Relaxed structures from a DFT study of these cases:
- an O vacancy with added Cl near the interface of amorphous SiO2 on amorphous InGaZnO4 (model 2)
- an O vacancy near the interface of amorphous SiO2 on amorphous InGaZnO4 (model 2)

They can include metastable forms and reference structures, such as a clean host or a free molecule. Learned potentials proposed many of the starting structures, and made any amorphous part.

A periodic cell (ClGa20In20O149Si35Zn20, charge -1), relaxed in r2SCAN:
245
Lattice="11 0 0 0 11 0 0 0 26.7144" pbc="T T T"
O 7.027 1.513 0.141
In 8.399 5.909 0.134
In 0.045 9.043 0.114
Zn 9.04 1.159 0.211
O 3.537 9.091 0.192
O 7.247 4.03 0.511
Zn 10.692 3.567 0.599
O 6.681 7.038 0.759
O 6.82 9.637 0.975
O 9.772 10.551 0.985
Ga 2.58 10.571 1.116
Zn 2.695 7.599 1.28
O 9.736 7.778 1.275
Zn 6.082 0.431 1.415
Zn 2.339 2.569 1.704
O 3.944 6.222 1.668
O 4.251 0.083 1.821
O 9.529 2.421 1.764
O 1.451 9.22 1.816
O 1 4.08 2.003
O 9.053 5.324 2.09
O 1.618 0.876 2.154
In 8.502 9.191 2.268
Zn 10.555 0.729 2.428
Zn 10.681 6.521 2.376
In 7.851 3.417 2.534
In 5.689 6.65 2.587
O 3.579 3.337 2.876
O 1.468 6.835 2.904
O 6.542 1.835 3.147
In 2.803 5.222 3.156
Ga 4.506 10.207 3.45
O 7.45 7.601 3.453
O 8.89 10.79 3.516
O 6.697 5.012 3.597
Ga 1.591 8.572 3.631
O 3.499 8.695 3.672
O 6.308 10.138 3.749
In 0.008 3.589 3.769
Ga 8.448 5.943 3.836
Zn 4.766 2.319 3.954
O 0.103 1.612 4.218
Zn 1.868 0.809 4.264
Ga 7.305 0.61 4.409
O 9.074 4.038 4.362
O 4.386 6.209 4.409
O 10.032 6.707 4.401
O 3.812 0.582 4.475
O 0.866 9.991 4.6
O 1.519 4.601 5.024
Zn 10.039 0.077 5.119
Zn 6.833 8.63 5.098
Ga 5.679 5.079 5.284
Ga 3.663 7.657 5.449
O 4.534 3.558 5.54
O 1.751 7.742 5.511
O 8.574 1.33 5.583
O 4.976 8.954 5.938
Ga 2.723 3.552 6.071
In 0.216 6.281 6.082
O 6.598 6.685 6.076
O 8.238 9.555 6.082
O 6.128 0.918 6.156
O 2.282 1.743 6.232
In 8.978 3.217 6.369
O 6.986 4.181 6.368
Ga 1.024 9.441 6.44
In 4.258 0.002 6.473
O 10.905 10.925 6.912
O 3.916 6.628 7.042
O 9.489 5.274 7.094
Zn 7.814 0.352 7.237
Zn 6.077 2.637 7.194
O 2.63 9.819 7.225
Ga 7.672 5.756 7.283
Ga 0.816 1.446 7.378
O 10.823 2.983 7.368
O 10.813 8.251 7.385
Zn 5.529 7.685 7.459
Ga 9.009 8.796 7.53
O 2.748 4.04 7.831
O 7.998 2.213 8.069
O 1.014 6.037 8.166
Ga 2.908 5.848 8.338
O 8.15 7.37 8.323
O 4.339 0.542 8.53
Zn 10.876 4.474 8.617
Zn 3.268 2.433 8.807
O 8.355 10.093 8.759
O 5.321 3.003 8.916
O 7.084 5.233 9.027
O 5.38 8.702 9.001
O 1.57 1.403 9.057
In 3.485 9.621 9.124
Ga 0.597 7.733 9.168
O 2.504 7.687 9.592
Ga 8.538 2.641 9.751
Ga 5.556 4.572 9.835
O 4.016 5.618 9.85
Ga 8.652 6.104 9.77
O 0.464 9.497 9.928
Zn 9.837 10.534 9.963
O 9.419 4.321 10.078
O 10.269 7.004 10.206
In 7.048 8.94 10.174
In 5.189 1.208 10.347
O 9.869 1.459 10.257
Ga 0.638 1.922 10.534
O 3.627 2.562 10.774
O 7.207 1.996 10.931
O 0.958 3.703 10.992
O 3.458 10.505 11.036
Ga 3.535 7.018 11.129
O 7.822 7.113 11.111
O 6.072 10.502 11.339
Ga 2.719 3.851 11.629
O 8.784 9.711 11.552
O 5.868 4.695 11.702
In 1.524 9.944 11.654
O 5.149 7.802 11.786
O 0.914 0.907 12.025
Zn 10.41 4.436 12.074
In 9.661 7.822 12.172
In 7.707 0.375 12.296
O 2.893 5.611 12.289
O 2.635 8.21 12.387
Zn 6.735 3.231 12.472
In 6.513 6.465 12.599
In 4.44 9.618 12.697
O 10.721 6.154 12.86
O 8.587 3.536 12.953
Zn 1.42 6.86 13.197
O 0.26 8.995 13.278
O 2.971 3.216 13.371
O 6.303 1.681 13.518
O 8.154 7.302 13.745
In 1.547 1.714 13.826
O 10.852 2.982 13.833
O 2.352 10.572 13.857
O 9.051 0.944 13.984
Si 9.318 2.685 14.104
In 3.532 4.952 14.265
O 5.581 10.35 14.274
O 5.341 6.114 14.382
Si 1.104 9.74 14.461
Si 5.698 0.867 14.796
O 8.839 9.442 15.047
O 0.127 10.877 15.106
O 2.23 6.335 15.152
Si 8.2 7.95 15.214
Si 9.527 10.882 15.203
O 4.28 1.436 15.34
O 8.644 2.91 15.575
O 4.075 8.131 15.592
O 1.825 2.342 15.741
Si 5.354 7.144 15.664
O 1.478 8.761 15.675
O 6.676 8.03 15.752
Si 2.576 7.652 16.041
O 6.699 1.124 16.074
Si 3.311 2.347 16.236
O 4.019 3.907 16.207
O 9.033 7.069 16.299
O 9.152 0.543 16.614
Si 8.083 1.765 16.603
O 5.186 6.165 16.938
Si 4.761 4.705 17.456
O 2.587 7.539 17.645
O 3.283 1.978 17.798
Si 8.893 6.492 17.806
O 6.04 3.882 17.924
O 8.43 4.95 17.872
O 8.05 2.36 18.095
O 0.816 0.886 18.517
O 10.313 6.63 18.538
Si 7.522 3.807 18.572
O 3.74 4.852 18.672
Cl 7.473 7.562 18.796
Si 2.103 1.858 18.892
Si 2.7 7.999 19.19
O 1.506 3.295 19.335
O 3.072 9.555 19.422
O 9.928 9.874 19.45
Si 10.931 0.157 19.685
O 3.829 7.137 19.941
O 1.311 7.622 19.896
Si 10.962 6.769 20.019
O 2.95 1.163 20.092
Si 3.929 5.544 20.134
O 7.5 3.907 20.179
O 10.017 1.283 20.439
O 0.237 5.276 20.601
Si 2.645 10.648 20.562
Si 1.381 4.125 20.724
O 5.394 5.317 20.69
O 1.05 10.556 20.701
O 9.982 7.661 20.946
Si 9.43 9.176 20.879
O 2.777 4.893 21.053
O 7.836 9.216 21.198
Si 6.586 4.51 21.391
Si 9.442 0.822 21.899
O 1.113 3.012 21.859
O 7.82 0.729 22
O 9.938 10.249 22.034
O 3.311 10.425 21.979
O 5.896 3.328 22.24
O 7.418 5.535 22.28
Si 7.332 10.203 22.407
O 5.756 9.978 22.489
O 10.049 1.819 22.999
Si 4.439 10.684 23.086
Si 0.528 2.444 23.247
O 4.838 1.216 23.353
O 9.688 5.186 23.439
O 8.701 7.566 23.433
Si 5.321 2.725 23.611
Si 8.28 6 23.571
O 7.965 9.975 23.885
O 1.403 1.325 24.035
O 3.978 3.475 24.176
O 0.55 3.647 24.296
O 1.002 6.148 24.29
O 3.873 10.038 24.437
Si 8.894 8.78 24.491
Si 10.83 5.057 24.551
O 6.491 2.88 24.728
O 3.295 7.442 24.819
O 10.384 9.151 24.886
O 7.576 5.708 24.96
Si 2.128 6.474 25.407
Si 4.034 8.767 25.418
O 5.628 8.499 25.47
Si 1.239 1.333 25.67
Si 3.494 3.603 25.72
O 2.801 5.046 25.911
O 8.172 8.309 25.881
O 10.26 5.04 26.083
O 10.803 1.886 26.179
O 2.403 2.446 26.244
O 1.588 10.88 26.261
Si 6.405 2.96 26.355
O 4.797 3.23 26.644
O 1.361 7.221 26.608
Si 6.735 8.421 26.618

A periodic cell (ClGa20In20O149Si35Zn20, charge -1), relaxed in r2SCAN:
245
Lattice="11 0 0 0 11 0 0 0 26.7144" pbc="T T T"
In 8.424 5.901 0.132
In 0.027 9.039 0.054
Zn 9.026 1.145 0.213
O 7.019 1.51 0.155
O 3.512 9.061 0.155
O 7.219 4.038 0.54
Zn 10.704 3.534 0.61
O 6.7 7.029 0.741
O 6.838 9.623 0.94
O 9.774 10.535 0.969
Ga 2.574 10.538 1.1
O 9.73 7.759 1.223
Zn 2.68 7.578 1.264
Zn 6.078 0.399 1.395
Zn 2.335 2.549 1.739
O 3.963 6.229 1.667
O 4.253 0.044 1.801
O 9.526 2.401 1.754
O 1.443 9.193 1.803
O 1.009 4.067 2.007
O 1.625 0.844 2.142
O 9.081 5.322 2.084
In 8.519 9.194 2.25
Zn 10.708 6.537 2.345
Zn 10.563 0.725 2.425
In 7.879 3.426 2.545
In 5.718 6.657 2.577
O 3.573 3.325 2.91
O 1.489 6.832 2.913
O 6.571 1.854 3.158
In 2.839 5.23 3.163
O 7.481 7.616 3.44
Ga 4.536 10.211 3.45
O 8.926 10.796 3.506
O 6.735 5.035 3.612
Ga 1.617 8.582 3.625
O 3.526 8.702 3.67
O 6.346 10.154 3.73
In 0.056 3.607 3.805
Ga 8.488 5.962 3.828
Zn 4.81 2.339 3.966
O 0.139 1.62 4.207
Zn 1.907 0.816 4.25
Ga 7.345 0.625 4.402
O 9.109 4.059 4.362
O 4.432 6.231 4.411
O 10.07 6.738 4.384
O 3.855 0.594 4.465
O 0.905 10.005 4.603
O 1.574 4.633 5.031
Zn 10.074 0.084 5.119
Zn 6.883 8.651 5.096
Ga 5.727 5.122 5.303
Ga 3.714 7.686 5.444
O 4.598 3.584 5.548
O 1.8 7.777 5.521
O 8.613 1.349 5.584
O 5.016 8.995 5.933
Ga 2.785 3.575 6.064
In 0.267 6.33 6.065
O 6.65 6.746 6.104
O 8.306 9.57 6.059
O 6.172 0.958 6.161
O 2.343 1.767 6.196
In 8.998 3.248 6.364
O 7.024 4.238 6.403
Ga 1.089 9.474 6.448
In 4.301 0.053 6.481
O 10.961 10.956 6.911
O 3.981 6.658 7.041
O 9.534 5.325 7.075
Zn 7.852 0.403 7.242
Zn 6.113 2.679 7.219
O 2.684 9.876 7.248
Ga 0.882 1.48 7.345
O 10.887 3.019 7.283
Ga 7.722 5.814 7.304
O 10.888 8.304 7.438
Zn 5.555 7.754 7.478
Ga 9.087 8.861 7.525
O 2.837 4.056 7.825
O 8.025 2.275 8.082
O 1.095 6.09 8.154
Ga 2.976 5.864 8.331
O 8.249 7.44 8.369
Zn 10.945 4.517 8.498
O 4.435 0.611 8.55
O 8.425 10.163 8.732
Zn 3.371 2.471 8.835
O 1.67 1.451 9.009
O 5.439 3.037 8.991
O 5.438 8.765 9.033
O 7.105 5.344 9.053
Ga 0.687 7.789 9.212
In 3.535 9.716 9.153
O 2.595 7.75 9.595
Ga 8.599 2.701 9.759
Ga 8.679 6.183 9.789
Ga 5.62 4.625 9.894
O 4.053 5.631 9.864
Zn 9.941 10.599 9.921
O 9.477 4.405 10.006
O 0.544 9.522 10.04
O 9.981 1.535 10.063
In 7.144 8.985 10.169
O 10.415 6.918 10.271
In 5.281 1.286 10.414
Ga 0.699 2.071 10.419
O 1.115 3.886 10.706
O 3.71 2.638 10.827
O 3.539 10.641 11.048
O 7.407 2.127 11.1
Ga 3.627 7.099 11.116
O 7.926 7.148 11.195
O 6.198 10.574 11.331
Zn 10.839 5.152 11.418
O 8.862 9.76 11.457
Ga 2.797 3.986 11.575
O 5.911 4.726 11.75
O 5.276 7.778 11.784
In 1.6 10.15 11.76
O 0.913 1.115 11.938
O 2.902 5.763 12.25
In 9.66 7.968 12.292
In 7.824 0.409 12.375
O 2.747 8.391 12.385
Zn 6.806 3.307 12.634
In 4.589 9.625 12.585
In 6.638 6.426 12.72
O 10.808 6.308 12.895
Zn 1.47 7.155 13.238
O 2.635 3.453 13.35
O 0.277 9.065 13.35
O 6.283 1.699 13.517
O 10.249 2.769 13.703
O 8.076 4.392 13.709
In 1.208 1.923 13.814
O 8.16 7.443 13.87
O 2.075 10.868 13.921
In 3.448 5.108 14.245
O 8.392 10.911 14.233
O 5.305 10.412 14.295
O 5.264 6.268 14.424
Si 9.111 3.487 14.508
Si 0.946 9.935 14.575
Si 5.538 0.926 14.746
O 4.13 1.659 15.132
O 2.172 6.54 15.118
O 10.846 10.931 15.224
Si 8.142 7.787 15.445
Si 9.292 10.526 15.466
O 1.67 2.581 15.69
Si 5.282 7.272 15.729
O 4.026 8.279 15.704
O 8.425 2.732 15.75
O 6.612 8.153 15.835
O 9.21 8.932 15.794
O 1.464 8.976 15.761
Cl 10.6 4.724 15.903
O 6.389 1.084 16.137
Si 3.184 2.485 16.119
Si 2.515 7.814 16.076
O 3.935 4.033 16.189
O 8.463 6.542 16.446
Si 7.816 1.549 16.698
O 8.837 0.314 16.802
O 5.091 6.281 16.999
Si 4.751 4.774 17.433
Si 9.425 5.678 17.364
O 3.177 1.973 17.643
O 2.459 7.54 17.662
O 6.116 4.025 17.78
O 7.735 2.114 18.212
O 8.642 4.592 18.211
O 10.42 6.488 18.312
O 0.742 0.855 18.419
Si 7.42 3.621 18.648
O 3.796 4.768 18.713
Si 2.034 1.831 18.769
O 1.429 3.258 19.249
Si 2.596 7.969 19.212
O 9.897 9.818 19.33
O 3.01 9.509 19.458
Si 10.866 0.122 19.59
O 2.912 1.145 19.949
Si 10.879 6.676 19.877
O 3.711 7.079 19.943
O 1.19 7.597 19.905
O 7.253 3.755 20.229
Si 3.858 5.496 20.165
O 9.931 1.218 20.36
O 0.139 5.201 20.506
Si 2.585 10.672 20.52
O 0.988 10.587 20.642
Si 1.289 4.051 20.66
O 9.758 7.535 20.664
Si 9.325 9.096 20.712
O 5.285 5.344 20.838
O 2.669 4.827 21.021
O 7.728 9.155 21.025
Si 6.457 4.444 21.461
Si 9.39 0.715 21.818
O 1.023 2.925 21.786
O 7.768 0.648 21.912
O 9.853 10.12 21.901
O 3.235 10.559 21.959
O 5.763 3.26 22.291
O 7.386 5.421 22.305
Si 7.253 10.121 22.276
O 5.669 9.94 22.368
O 10.029 1.665 22.945
Si 4.393 10.642 23.06
Si 0.485 2.347 23.197
O 9.681 5.122 23.414
O 8.71 7.494 23.366
O 4.859 1.12 23.489
Si 8.276 5.936 23.557
Si 5.268 2.659 23.684
O 7.888 9.867 23.748
O 1.381 1.264 24.019
O 3.914 3.398 24.224
O 0.508 3.561 24.235
O 1.002 6.064 24.286
O 3.806 9.897 24.347
Si 8.864 8.736 24.404
Si 10.819 4.978 24.527
O 6.455 2.894 24.766
O 3.305 7.331 24.843
O 10.341 9.153 24.817
O 7.597 5.684 24.965
Si 2.104 6.403 25.423
Si 4.015 8.692 25.394
O 5.614 8.476 25.456
Si 1.207 1.285 25.656
Si 3.454 3.543 25.768
O 8.156 8.295 25.812
O 2.746 4.977 25.968
O 10.259 4.972 26.062
O 10.779 1.852 26.161
O 1.551 10.828 26.248
O 2.372 2.377 26.264
Si 6.382 2.958 26.395
O 1.332 7.192 26.595
Si 6.741 8.404 26.586
O 4.765 3.193 26.688

A periodic cell (ClGa20In20O149Si35Zn20, charge +1), relaxed in r2SCAN:
245
Lattice="11 0 0 0 11 0 0 0 26.7144" pbc="T T T"
In 8.403 5.84 0.105
In 0.045 9.052 0.128
Zn 9.062 1.189 0.23
O 7.025 1.493 0.163
O 3.579 9.096 0.211
O 7.281 3.989 0.534
Zn 10.737 3.573 0.602
O 6.693 6.944 0.763
Zn 5.939 0.244 1.037
O 6.806 9.53 0.956
O 9.766 10.575 1.001
Ga 2.578 10.569 1.121
Zn 2.711 7.603 1.278
O 9.765 7.836 1.343
Zn 2.37 2.582 1.702
O 3.96 6.236 1.703
O 4.253 0.111 1.816
O 9.577 2.45 1.81
O 1.474 9.223 1.835
O 1.032 4.113 2.014
O 9.076 5.349 2.103
O 1.635 0.888 2.171
In 8.505 9.236 2.276
Zn 10.581 0.738 2.44
Zn 10.712 6.549 2.375
In 7.888 3.445 2.568
In 5.711 6.667 2.605
O 3.514 3.326 2.993
O 1.486 6.853 2.951
In 2.814 5.244 3.179
O 6.595 1.984 3.32
O 7.459 7.64 3.466
Ga 4.557 10.256 3.452
O 8.931 10.817 3.542
O 6.737 5.059 3.63
Ga 1.628 8.6 3.642
In 0.026 3.59 3.747
O 3.538 8.744 3.705
Ga 8.477 5.989 3.834
O 6.35 10.18 3.77
Zn 4.811 2.37 3.993
Zn 1.911 0.835 4.251
O 0.15 1.636 4.263
Ga 7.351 0.659 4.402
O 9.13 4.074 4.395
O 4.41 6.234 4.435
O 10.046 6.746 4.437
O 3.846 0.613 4.486
O 0.909 10.013 4.622
Zn 10.081 0.1 5.137
O 1.511 4.622 5.068
Zn 6.856 8.676 5.104
Ga 5.715 5.111 5.302
Ga 3.696 7.691 5.462
O 1.778 7.762 5.545
O 8.607 1.334 5.624
O 4.562 3.606 5.599
O 5.008 8.984 5.971
Ga 2.744 3.581 6.089
In 0.243 6.299 6.086
O 6.629 6.709 6.103
O 8.256 9.572 6.118
O 6.145 0.939 6.213
O 2.341 1.766 6.28
In 9.01 3.227 6.38
O 7.031 4.205 6.383
In 4.275 0.035 6.482
Ga 1.059 9.456 6.452
O 10.941 10.936 6.934
O 9.532 5.292 7.12
O 3.938 6.67 7.068
Zn 7.83 0.364 7.248
Zn 6.104 2.669 7.192
Ga 7.713 5.774 7.291
O 2.66 9.844 7.252
Ga 0.851 1.459 7.388
O 10.843 2.986 7.402
O 10.838 8.272 7.408
Zn 5.567 7.706 7.466
Ga 9.036 8.812 7.551
O 2.759 4.067 7.856
O 8.021 2.23 8.093
O 1.036 6.061 8.185
Ga 2.93 5.873 8.344
O 8.182 7.383 8.343
O 4.371 0.546 8.557
Zn 10.904 4.489 8.623
Zn 3.283 2.454 8.817
O 8.367 10.098 8.791
O 5.346 3.027 8.922
O 7.111 5.25 9.034
O 5.412 8.691 9.029
O 1.601 1.411 9.071
In 3.532 9.625 9.13
Ga 0.606 7.747 9.179
O 2.515 7.72 9.615
Ga 8.566 2.651 9.767
Ga 5.577 4.601 9.831
Ga 8.672 6.115 9.782
O 4.042 5.649 9.856
O 0.441 9.503 9.951
Zn 9.833 10.559 9.997
O 9.442 4.334 10.089
O 10.28 7.021 10.224
In 7.07 8.952 10.191
In 5.237 1.24 10.331
O 9.893 1.475 10.284
Ga 0.665 1.929 10.541
O 3.678 2.574 10.784
O 7.23 1.989 10.943
O 0.996 3.71 10.984
O 3.466 10.484 11.04
Ga 3.55 7.022 11.148
O 7.829 7.128 11.115
O 6.065 10.521 11.315
Ga 2.746 3.844 11.644
O 8.751 9.723 11.577
In 1.536 9.938 11.643
O 5.912 4.72 11.689
O 5.162 7.825 11.806
O 0.955 0.906 12.018
Zn 10.445 4.427 12.091
In 9.669 7.825 12.191
In 7.654 0.361 12.348
O 2.929 5.601 12.3
O 2.642 8.197 12.396
Zn 6.75 3.249 12.468
In 6.522 6.484 12.611
In 4.407 9.616 12.726
O 8.595 3.55 12.939
O 10.742 6.156 12.853
Zn 1.444 6.834 13.223
O 0.256 9.002 13.23
O 2.989 3.202 13.374
O 6.286 1.709 13.504
O 8.166 7.282 13.738
In 1.557 1.699 13.83
O 10.859 2.97 13.778
O 2.374 10.535 13.833
O 9.042 0.934 13.94
Si 9.326 2.684 14.08
O 5.638 10.37 14.21
In 3.534 4.923 14.301
O 5.344 6.093 14.359
Si 1.105 9.721 14.431
Si 5.703 0.879 14.79
O 8.848 9.429 15
O 0.133 10.878 15.046
O 2.236 6.319 15.143
Si 8.205 7.939 15.213
Si 9.53 10.871 15.169
O 4.273 1.398 15.337
O 4.072 8.121 15.536
O 8.671 2.897 15.551
Si 5.35 7.131 15.644
O 1.46 8.727 15.63
O 1.83 2.33 15.728
O 6.668 8.024 15.711
O 6.718 1.129 16.044
Si 2.58 7.647 16.032
Si 3.311 2.317 16.248
O 4.029 3.876 16.198
O 9.031 7.067 16.297
O 9.164 0.53 16.577
Si 8.104 1.761 16.59
O 5.163 6.148 16.906
Si 4.768 4.686 17.454
O 2.606 7.563 17.628
O 3.274 1.946 17.8
Si 8.893 6.486 17.813
O 6.059 3.873 17.898
O 8.439 4.941 17.862
O 8.07 2.351 18.076
O 0.815 0.862 18.536
O 10.315 6.627 18.535
Si 7.536 3.796 18.565
O 3.744 4.828 18.661
Cl 7.459 7.549 18.784
Si 2.104 1.83 18.913
Si 2.713 7.99 19.192
O 1.514 3.272 19.342
O 3.085 9.54 19.444
O 9.928 9.857 19.471
Si 10.934 0.135 19.71
O 3.846 7.113 19.918
O 1.322 7.595 19.88
Si 10.969 6.751 20.018
O 2.958 1.14 20.107
Si 3.935 5.523 20.127
O 7.504 3.878 20.169
O 10.024 1.259 20.473
O 0.24 5.256 20.595
Si 2.651 10.628 20.586
Si 1.387 4.11 20.727
O 5.402 5.286 20.674
O 1.056 10.533 20.721
Si 9.438 9.152 20.9
O 2.782 4.881 21.048
O 9.994 7.638 20.952
O 7.845 9.187 21.22
Si 6.596 4.49 21.382
Si 9.459 0.793 21.934
O 1.124 3.004 21.871
O 3.305 10.409 22.013
O 7.838 0.701 22.053
O 9.946 10.216 22.064
O 5.914 3.323 22.258
O 7.437 5.524 22.255
Si 7.34 10.171 22.429
O 5.759 9.971 22.496
O 10.076 1.789 23.033
Si 4.449 10.679 23.097
Si 0.55 2.43 23.257
O 4.835 1.215 23.366
O 9.691 5.122 23.443
O 8.751 7.514 23.446
Si 5.328 2.719 23.619
Si 8.293 5.957 23.557
O 7.946 9.907 23.916
O 1.432 1.318 24.058
O 3.993 3.476 24.2
O 0.582 3.629 24.319
O 0.988 6.145 24.311
Si 8.91 8.732 24.498
O 3.921 10.043 24.474
Si 10.838 5.029 24.551
O 6.49 2.858 24.753
O 3.267 7.448 24.834
O 7.57 5.655 24.939
O 10.383 9.148 24.912
Si 2.113 6.47 25.424
Si 4.045 8.748 25.423
O 5.63 8.412 25.468
Si 1.254 1.333 25.684
Si 3.504 3.61 25.735
O 2.8 5.048 25.937
O 8.199 8.211 25.891
O 10.271 5.023 26.092
O 10.824 1.889 26.212
O 2.421 2.443 26.279
O 1.588 10.874 26.28
Si 6.404 2.951 26.372
O 1.358 7.214 26.641
Si 6.749 8.306 26.596
O 4.803 3.239 26.679

A periodic cell (ClGa20In20O149Si35Zn20, net moment 1 μB), relaxed in r2SCAN:
245
Lattice="11 0 0 0 11 0 0 0 26.7144" pbc="T T T"
O 6.981 1.478 0.148
In 8.357 5.819 0.096
In 10.998 9.041 0.107
Zn 9.016 1.178 0.231
O 3.528 9.083 0.18
O 7.229 3.976 0.537
Zn 10.694 3.56 0.611
O 6.651 6.931 0.749
O 6.78 9.521 0.937
Zn 5.912 0.234 1.048
O 9.731 10.564 0.987
Ga 2.537 10.552 1.111
Zn 2.672 7.591 1.268
O 9.727 7.831 1.332
Zn 2.331 2.567 1.712
O 3.934 6.233 1.683
O 4.218 0.083 1.802
O 9.527 2.432 1.79
O 1.436 9.205 1.822
O 0.997 4.094 2.013
O 9.047 5.341 2.089
O 1.605 0.869 2.16
In 8.473 9.236 2.278
Zn 10.544 0.736 2.442
Zn 10.681 6.55 2.367
In 7.865 3.439 2.578
In 5.687 6.655 2.599
O 1.464 6.844 2.935
O 3.511 3.328 2.955
In 2.8 5.241 3.173
O 6.571 1.976 3.316
Ga 4.543 10.25 3.449
O 7.44 7.633 3.451
O 8.91 10.829 3.529
O 6.721 5.056 3.629
Ga 1.605 8.592 3.636
O 3.517 8.741 3.687
O 6.342 10.18 3.745
In 0.024 3.599 3.776
Ga 8.459 5.983 3.832
Zn 4.789 2.377 3.992
O 0.129 1.633 4.244
Zn 1.893 0.832 4.258
Ga 7.328 0.665 4.421
O 9.113 4.07 4.389
O 4.406 6.241 4.406
O 10.035 6.737 4.421
O 3.838 0.612 4.476
O 0.891 10.012 4.61
Zn 10.057 0.082 5.138
O 1.512 4.631 5.054
Zn 6.858 8.672 5.099
Ga 5.698 5.121 5.312
Ga 3.69 7.7 5.44
O 1.769 7.768 5.527
O 8.608 1.341 5.628
O 4.541 3.619 5.576
O 5.008 8.991 5.948
Ga 2.735 3.596 6.096
In 0.221 6.317 6.096
O 6.628 6.713 6.099
O 8.293 9.555 6.068
O 6.158 0.941 6.192
O 2.33 1.779 6.238
In 9.012 3.238 6.393
O 7.012 4.205 6.38
Ga 1.058 9.465 6.448
In 4.284 0.047 6.481
O 10.948 10.949 6.922
O 3.954 6.649 7.006
O 9.525 5.294 7.103
Zn 6.122 2.662 7.222
O 2.666 9.859 7.231
Zn 7.843 0.375 7.263
Ga 7.708 5.771 7.295
Ga 0.865 1.463 7.375
O 10.87 3.001 7.378
O 10.842 8.295 7.416
Zn 5.551 7.715 7.463
Ga 9.025 8.815 7.543
O 2.763 4.084 7.859
O 8.014 2.255 8.094
O 1.046 6.079 8.143
Ga 2.94 5.919 8.323
O 8.18 7.382 8.338
O 4.414 0.564 8.543
Zn 0.012 4.47 8.635
O 8.353 10.107 8.747
Zn 3.322 2.478 8.828
O 5.357 3.02 8.949
O 1.659 1.398 9.038
O 7.155 5.216 9.037
O 5.4 8.686 9.033
In 3.525 9.664 9.129
Ga 0.645 7.783 9.19
O 2.554 7.72 9.53
Ga 8.583 2.665 9.77
Ga 5.602 4.607 9.848
O 4.106 5.703 9.777
Ga 8.704 6.125 9.771
O 0.494 9.533 9.998
Zn 9.839 10.549 9.958
O 9.951 1.482 10.116
O 9.484 4.346 10.087
O 10.329 7.007 10.204
In 7.046 8.894 10.24
In 5.232 1.254 10.387
Ga 0.686 1.972 10.463
O 3.666 2.578 10.815
O 1.071 3.792 10.751
O 7.316 2.064 11.022
O 3.508 10.565 11.012
Ga 3.683 7.049 11.1
O 7.881 7.077 11.134
O 6.092 10.542 11.292
O 8.754 9.692 11.455
Ga 2.762 3.9 11.611
O 5.779 4.702 11.688
In 1.582 10.076 11.692
Zn 10.618 4.662 11.812
O 5.299 7.8 11.827
O 0.886 1.046 12.02
O 2.962 5.669 12.218
In 9.679 7.902 12.188
O 2.73 8.258 12.266
In 7.658 0.341 12.366
Zn 6.744 3.288 12.534
In 6.681 6.346 12.696
In 4.442 9.612 12.702
O 10.796 6.253 12.821
Zn 1.476 7.029 13.17
O 8.004 4.587 13.267
O 0.336 8.999 13.284
O 6.146 1.727 13.414
O 10.34 3.318 13.398
O 2.631 3.385 13.387
O 2.418 10.546 13.731
In 1.016 2.019 13.811
O 8.178 7.552 13.755
O 8.865 0.471 13.92
In 3.508 5.046 14.228
O 5.585 10.388 14.224
Si 9.15 4.023 14.296
O 5.352 6.149 14.4
Si 1.165 9.836 14.443
Si 5.625 0.922 14.734
O 0.15 10.996 14.986
O 2.263 6.509 15.057
Si 9.524 10.813 15.199
O 4.183 1.471 15.254
Si 8.315 7.893 15.327
O 8.426 3.017 15.361
O 9.124 9.276 15.5
O 4.174 8.182 15.65
O 1.66 2.373 15.671
Si 5.412 7.134 15.723
O 1.577 8.929 15.704
O 6.79 7.922 15.902
O 6.64 1.181 15.986
Si 2.636 7.767 16.032
Si 3.172 2.359 16.122
O 3.879 3.935 16.139
O 9.114 6.776 16.183
Si 8.051 1.845 16.426
O 9.181 0.696 16.501
Cl 10.916 4.515 16.858
O 5.137 6.124 16.954
Si 4.657 4.664 17.425
Si 9.485 5.845 17.435
O 2.572 7.544 17.62
O 3.142 1.977 17.68
O 8.043 2.434 17.932
O 5.907 3.79 17.881
O 8.178 5.079 17.979
O 0.741 0.863 18.497
Si 7.394 3.774 18.529
O 10.125 6.717 18.611
O 3.647 4.82 18.651
Si 2.039 1.829 18.843
Si 2.658 7.968 19.179
O 1.457 3.249 19.343
O 3.024 9.52 19.434
O 9.897 9.841 19.46
Si 10.875 0.143 19.679
O 3.783 7.098 19.929
O 1.261 7.574 19.856
O 2.939 1.129 19.999
Si 10.898 6.751 20.028
O 7.373 3.762 20.143
Si 3.868 5.505 20.114
O 9.949 1.254 20.445
Si 2.606 10.644 20.538
O 0.174 5.239 20.566
Si 1.326 4.094 20.715
O 5.337 5.26 20.662
O 1.011 10.58 20.701
Si 9.41 9.148 20.888
O 2.718 4.867 21.047
O 9.981 7.648 21.009
O 7.805 9.161 21.161
Si 6.516 4.427 21.359
Si 9.392 0.789 21.908
O 1.061 2.991 21.864
O 7.773 0.673 22.025
O 3.263 10.464 21.969
O 9.893 10.218 22.052
O 7.392 5.436 22.235
O 5.819 3.28 22.25
O 5.705 9.935 22.445
Si 7.288 10.133 22.38
O 10.006 1.784 23.011
Si 4.407 10.65 23.068
Si 0.486 2.41 23.246
O 4.822 1.162 23.414
O 9.65 5.095 23.432
O 8.669 7.467 23.42
Si 8.235 5.903 23.537
Si 5.275 2.684 23.629
O 7.89 9.859 23.869
O 1.361 1.291 24.045
O 3.931 3.433 24.199
O 0.532 3.604 24.314
O 0.948 6.117 24.304
O 3.852 9.973 24.413
Si 10.792 5.006 24.544
Si 8.853 8.688 24.465
O 6.443 2.858 24.75
O 3.241 7.393 24.833
O 7.523 5.611 24.926
O 10.329 9.098 24.881
Si 2.07 6.437 25.423
Si 4.001 8.714 25.402
O 5.59 8.404 25.457
Si 1.198 1.31 25.675
Si 3.45 3.574 25.735
O 2.744 5.01 25.939
O 8.152 8.181 25.866
O 10.225 5.003 26.084
O 10.775 1.876 26.203
O 2.373 2.406 26.271
O 1.533 10.849 26.268
Si 6.359 2.938 26.372
O 1.315 7.196 26.629
Si 6.71 8.293 26.585
O 4.754 3.213 26.674
